Relaxed point defects in Cu2ZnSnSe4 (I-42m)

Each is one defect in a periodic cell, named by the atoms that it adds and removes. Nearby atoms may have rearranged, and its site needn't be the most stable one. Unless it was free, the lattice is the bulk crystal's, which may come from another functional.

Ni in place of one Cu atom (Cu11NiSe24Sn6Zn6, charge +1, atomic moments summing to 1.8 μB), loosely relaxed in r2SCAN:
48
Lattice="2.8458 -8.5373 -5.7066 2.8458 8.5373 -5.7066 8.5373 -2.8458 5.7066" pbc="T T T"
Cu 5.695 -2.847 -8.554
Cu 8.507 0.02 -8.568
Se 4.209 -4.224 -7.252
Se 7.157 -1.47 -7.235
Se 4.257 1.494 -7.237
Sn 5.713 -5.647 -5.733
Zn 2.871 -2.83 -5.726
Zn 8.548 -2.838 -5.716
Sn 5.725 -0.009 -5.675
Sn 11.36 -0.027 -5.741
Zn 8.556 2.819 -5.695
Sn 5.65 5.715 -5.667
Se 4.191 -7.142 -4.191
Se 7.183 -4.21 -4.169
Se 12.869 -4.219 -4.171
Se 4.221 -1.474 -4.168
Se 9.913 -1.474 -4.167
Se 4.212 4.204 -4.156
Se 7.177 1.474 -4.149
Ni 2.855 -5.682 -2.861
Cu 8.559 -5.683 -2.861
Cu 2.845 -0.009 -2.851
Cu 11.395 2.809 -2.858
Cu 5.662 -2.898 -2.845
Cu 11.403 -2.829 -2.848
Cu 8.526 -0.033 -2.835
Cu 5.684 2.831 -2.843
Se 10.002 -10.013 -1.551
Se 7.079 -7.059 -1.546
Se 4.275 -4.341 -1.489
Se 10.022 -4.3 -1.532
Se 1.368 -1.38 -1.537
Se 7.033 -1.412 -1.53
Se 4.299 1.368 -1.522
Se 9.984 1.367 -1.529
Se 7.058 4.314 -1.534
Sn 8.544 -2.839 0
Zn 5.7 0.01 -0.009
Zn 11.379 0.023 -0.001
Sn 8.534 2.861 0
Zn 11.36 5.679 -0.029
Se 10.027 -7.097 1.517
Se 7.081 -4.334 1.535
Se 4.312 -1.353 1.539
Se 10.027 -1.373 1.529
Se 7.074 1.371 1.526
Cu 5.684 -2.856 2.833
Cu 8.535 -0.013 2.837

Ni in place of one Cu atom (Cu11NiSe24Sn6Zn6, charge +3, atomic moments summing to 3.5 μB), loosely relaxed in r2SCAN:
48
Lattice="2.8458 -8.5373 -5.7066 2.8458 8.5373 -5.7066 8.5373 -2.8458 5.7066" pbc="T T T"
Cu 5.695 -2.853 -8.564
Cu 8.529 -0.003 -8.56
Ni 5.613 2.78 -8.541
Se 4.219 -4.222 -7.255
Se 7.158 -1.472 -7.239
Se 4.182 1.439 -7.169
Sn 5.708 -5.659 -5.71
Zn 2.866 -2.825 -5.732
Zn 8.552 -2.836 -5.718
Sn 5.724 -0.018 -5.661
Se 4.218 -7.13 -4.162
Se 7.19 -4.206 -4.175
Se 12.873 -4.207 -4.171
Se 4.217 -1.486 -4.158
Se 9.913 -1.465 -4.171
Se 7.19 1.482 -4.158
Se 4.229 4.22 -4.167
Cu 8.554 -5.687 -2.854
Cu 5.691 -2.87 -2.855
Cu 11.38 -2.846 -2.873
Cu 5.69 2.832 -2.854
Cu 8.536 5.671 -2.866
Cu 2.846 0.001 -2.848
Cu 8.539 -0.01 -2.845
Se 4.272 -4.345 -1.577
Se 9.991 -10.019 -1.536
Se 7.078 -7.07 -1.538
Se 10.017 -4.307 -1.535
Se 1.364 -1.373 -1.536
Se 7.053 -1.39 -1.538
Se 4.311 1.376 -1.528
Se 10.007 1.376 -1.534
Se 7.063 4.311 -1.539
Sn 8.538 -8.533 -0.008
Zn 5.692 -5.7 -0.023
Sn 2.836 -2.841 -0.012
Sn 8.536 -2.844 0.007
Zn 5.695 -0.003 -0.002
Zn 11.351 0.037 0.028
Sn 8.544 2.859 0.003
Se 10.051 -7.06 1.52
Se 7.072 -4.339 1.523
Se 4.31 -1.381 1.523
Se 10.011 -1.371 1.549
Se 7.065 1.373 1.523
Cu 8.552 -5.71 2.843
Cu 8.521 -0.006 2.854
Zn 8.538 -2.837 5.696

Ni in place of one Cu atom (Cu11NiSe24Sn6Zn6, atomic moments summing to 1 μB), relaxed in r2SCAN:
48
Lattice="2.8458 -8.5373 -5.7066 2.8458 8.5373 -5.7066 8.5373 -2.8458 5.7066" pbc="T T T"
Cu 5.704 -2.866 -8.569
Cu 8.484 0.019 -8.586
Ni 5.69 2.841 -8.514
Se 4.214 1.44 -7.264
Se 4.221 -4.233 -7.249
Se 7.151 -1.475 -7.237
Sn 5.697 -5.685 -5.706
Zn 2.867 -2.84 -5.721
Zn 8.545 -2.841 -5.721
Sn 5.695 -0.001 -5.692
Se 4.156 -7.122 -4.172
Se 7.185 -4.218 -4.175
Se 12.872 -4.235 -4.182
Se 4.221 -1.487 -4.165
Se 9.921 -1.488 -4.18
Se 7.186 1.478 -4.174
Se 4.227 4.198 -4.184
Cu 8.538 -5.715 -2.866
Cu 5.7 -2.855 -2.86
Cu 11.377 -2.889 -2.865
Cu 8.544 -0.02 -2.865
Cu 5.69 2.825 -2.855
Cu 2.849 -0.018 -2.849
Se 9.996 -10.021 -1.542
Se 7.056 -7.079 -1.54
Se 4.311 -4.311 -1.543
Se 9.995 -4.335 -1.527
Se 1.373 -1.387 -1.525
Se 7.068 -1.386 -1.525
Se 4.308 1.366 -1.525
Se 10.006 1.366 -1.542
Se 7.064 4.307 -1.539
Sn 8.541 -8.537 -0.009
Zn 5.702 -5.687 -0.016
Sn 2.855 -2.835 0.014
Sn 8.545 -2.847 0.006
Zn 5.698 0.003 -0.006
Zn 11.392 -0.007 -0.022
Sn 8.544 2.845 -0.014
Se 10.083 -7.11 1.536
Se 7.089 -4.338 1.537
Se 10.032 -1.379 1.53
Se 4.314 -1.349 1.546
Se 7.08 1.363 1.525
Cu 8.575 -5.736 2.832
Cu 5.689 -2.86 2.829
Cu 8.539 -0.025 2.845
Zn 8.529 -2.85 5.687

One interstitial H atom (Cu12HSe24Sn6Zn6, charge +1), loosely relaxed in r2SCAN:
49
Lattice="2.8458 -8.5373 -5.7066 2.8458 8.5373 -5.7066 8.5373 -2.8458 5.7066" pbc="T T T"
Cu 5.719 -2.868 -8.545
H 5.17 2.193 -7.683
Se 4.231 -4.231 -7.245
Se 7.198 -1.492 -7.246
Se 4.08 1.269 -7.04
Sn 5.755 -5.666 -5.733
Zn 8.585 -2.859 -5.712
Zn 2.873 -2.83 -5.749
Sn 5.823 -0.117 -5.572
Se 4.295 -7.187 -4.212
Se 7.211 -4.216 -4.169
Se 12.921 -4.232 -4.182
Se 9.929 -1.456 -4.183
Se 4.229 -1.52 -4.136
Se 7.22 1.478 -4.127
Se 4.267 4.213 -4.142
Cu 3.171 -5.374 -3.231
Cu 11.375 -2.895 -2.965
Cu 8.578 -5.696 -2.867
Cu 5.731 -8.552 -2.831
Cu 5.705 -2.908 -2.836
Cu 2.873 -0.02 -2.841
Cu 8.554 -0.031 -2.818
Cu 5.724 2.826 -2.826
Cu 11.368 2.857 -2.794
Se 10.024 -10.018 -1.54
Se 7.103 -7.066 -1.541
Se 4.343 -4.34 -1.465
Se 10.029 -4.301 -1.545
Se 1.393 -1.381 -1.528
Se 7.066 -1.407 -1.525
Se 4.339 1.358 -1.535
Se 10.014 1.36 -1.508
Se 7.096 4.31 -1.532
Sn 8.567 -8.545 -0.02
Zn 5.761 -5.731 0.016
Sn 8.551 -2.851 0.009
Sn 2.86 -2.82 0.025
Zn 0.017 0.009 -0.021
Zn 5.722 0.001 -0.002
Sn 8.555 2.856 0.015
Zn 11.324 0.081 0.111
Se 9.985 -6.993 1.504
Se 7.085 -4.328 1.543
Se 4.354 -1.367 1.545
Se 7.096 1.362 1.532
Se 10.024 -1.399 1.567
Cu 5.712 -2.856 2.847
Cu 8.547 -0.013 2.854

One interstitial H atom (Cu12HSe24Sn6Zn6, charge -1), loosely relaxed in r2SCAN:
49
Lattice="2.8458 -8.5373 -5.7066 2.8458 8.5373 -5.7066 8.5373 -2.8458 5.7066" pbc="T T T"
Cu 5.748 -2.761 -8.643
Cu 5.752 2.763 -8.572
Cu 8.598 -0.056 -8.522
Se 3.836 -3.807 -7.57
Se 7.189 -1.504 -7.205
Se 4.224 1.447 -7.223
Sn 5.571 -5.574 -5.859
Zn 2.938 -8.464 -5.712
Zn 8.513 -2.917 -5.652
Sn 5.701 -0.026 -5.699
Zn 2.849 2.841 -5.708
Sn 5.705 5.684 -5.694
Se 12.887 -4.134 -4.274
Se 7.212 -4.298 -4.153
Se 9.92 -1.49 -4.177
Se 7.184 1.468 -4.185
Se 4.222 4.199 -4.159
Se 4.311 -7.226 -4.141
Se 4.249 -1.504 -4.144
Cu 5.733 -2.928 -2.874
Cu 11.384 -2.867 -2.856
Cu 8.539 -0.025 -2.861
Cu 8.576 -5.728 -2.83
Cu 2.871 -0.013 -2.836
Cu 5.691 2.812 -2.841
Cu 11.403 2.818 -2.839
Cu 8.573 5.672 -2.828
H 11.447 -5.713 -2.632
Se 10.033 -9.99 -1.531
Se 7.093 -7.082 -1.513
Se 4.316 -4.337 -1.528
Se 9.943 -4.249 -1.478
Se 1.391 -1.391 -1.533
Se 7.033 -1.374 -1.544
Se 4.335 1.341 -1.528
Se 10.001 1.361 -1.529
Se 7.06 4.316 -1.543
Zn 5.635 -0.008 -0.061
Sn 8.56 -8.54 0.021
Zn 5.707 -5.69 -0.008
Sn 8.488 -2.781 0.019
Sn 8.527 2.854 -0.014
Zn 11.313 -5.607 0.084
Se 7 1.342 1.443
Se 7.084 -4.338 1.545
Se 4.359 -1.404 1.544
Se 10.05 -7.1 1.578
Se 10.031 -1.372 1.559
Cu 8.481 -0.024 2.773

One interstitial H atom (Cu12HSe24Sn6Zn6, atomic moments summing to 0.7 μB), loosely relaxed in r2SCAN:
49
Lattice="2.8458 -8.5373 -5.7066 2.8458 8.5373 -5.7066 8.5373 -2.8458 5.7066" pbc="T T T"
Cu 5.721 -2.885 -8.556
H 4.996 2.274 -7.717
Se 7.283 -1.593 -7.312
Se 4.23 -4.227 -7.234
Se 3.93 1.376 -7.131
Sn 5.749 -5.672 -5.722
Zn 8.568 -2.868 -5.729
Zn 2.886 -2.816 -5.705
Sn 5.819 -0.065 -5.666
Sn 11.388 -0.019 -5.709
Sn 5.708 5.695 -5.677
Zn 8.589 2.773 -5.623
Zn 2.794 2.929 -5.602
Se 4.3 -7.198 -4.191
Se 7.211 -4.226 -4.162
Se 12.909 -4.246 -4.17
Se 9.884 -1.47 -4.207
Se 4.273 4.185 -4.151
Se 4.223 -1.534 -4.123
Se 7.274 1.505 -4.05
Cu 3.191 -5.373 -3.199
Cu 11.347 -2.902 -2.998
Cu 8.582 -5.705 -2.864
Cu 5.753 -8.571 -2.832
Cu 5.715 -2.899 -2.844
Cu 2.876 -0.028 -2.849
Cu 8.589 -0.026 -2.796
Cu 5.734 2.825 -2.816
Cu 11.394 2.853 -2.798
Se 10.019 -10.014 -1.524
Se 7.098 -7.066 -1.528
Se 10.037 -4.308 -1.539
Se 1.396 -1.377 -1.505
Se 7.089 -1.407 -1.536
Se 4.338 1.361 -1.54
Se 10.035 1.375 -1.487
Se 7.097 4.327 -1.523
Se 4.374 -4.351 -1.444
Sn 8.571 -2.839 0.013
Zn 0.007 0.002 0.001
Zn 5.734 -0.001 -0.015
Sn 8.557 2.865 -0.01
Se 9.99 -7.019 1.501
Se 7.118 -4.317 1.542
Se 4.381 -1.373 1.515
Se 7.103 1.367 1.52
Se 10.028 -1.386 1.581
Cu 5.721 -2.86 2.843
Cu 8.545 -0.004 2.866
